Computed properties of Ba2SrCu3In9 (Fmm2)

Ba2SrCu3In9 was derived from BaAuIn3 (I4mm; itself a constructed crystal) by replacing 33.3% of the Ba by Sr in an ordered pattern, then replacing Au by Cu.

How was it computed?
Structure relaxed by r2SCAN in a DFT program. Also run on that structure: the hybrid HSE06. Relaxed separately: PBEsol.

Computing times, on virtual CPUs of a shared Intel Xeon server
Method | k-points | One run
r2SCAN | 5×5×5 | 2.9 min on 6 CPUs
PBEsol | 5×5×5 | 3.2 min on 4 CPUs
r2SCAN+D3(BJ) | 5×5×5 | 4.5 min on 2 CPUs
HSE06 | 5×5×5 | 7.1 min on 12 CPUs
One run is the wall time to compute the 15-atom cell from scratch, at fixed geometry with those k-points, plus any analysis of its bands, orbitals and charges, which differs between methods.

HSE06 tends to make a metal's bands too wide and its moments too large, so a GGA is often nearer to measurement. The density of states is a broadened average over interpolated bands, and can be 20% or more from the value at the Fermi level itself.

What does the calculation predict?
Property | Method and value
Formation energy (eV/atom) | r2SCAN gives −0.406, PBEsol gives −0.334
Volume per atom (Å³) | r2SCAN gives 25.91, PBEsol gives 25.07
Density of states within 0.4 eV of E_F (states/eV per atom) | r2SCAN gives 0.40, HSE06 gives 0.36, PBEsol gives 0.42

It has no band gap in r2SCAN, and the states at the Fermi level are mainly In p. It has none in HSE06 either.

What is known of its stability?
At 0 K, the machine-learned potential PET-MAD-S 1.6 finds no imaginary vibration in a supercell of 60 atoms.

Where are the atoms?
data_Ba2SrCu3In9
_symmetry_space_group_name_H-M 'Fmm2'
_symmetry_Int_Tables_number 42
_cell_length_a 6.663
_cell_length_b 19.931
_cell_length_c 11.704
_cell_angle_alpha 90
_cell_angle_beta 90
_cell_angle_gamma 90
loop_
_atom_site_label
_atom_site_fract_x
_atom_site_fract_y
_atom_site_fract_z
In1 0 0.1647 0.0985
In2 0 0 0.5967
In3 0.2516 0.0818 0.2617
In4 0.25 0.25 0.2602
Sr1 0 0 0.998
Ba1 0 0.1665 0.4989
Cu1 0 0 0.3742
Cu2 0 0.3341 0.3729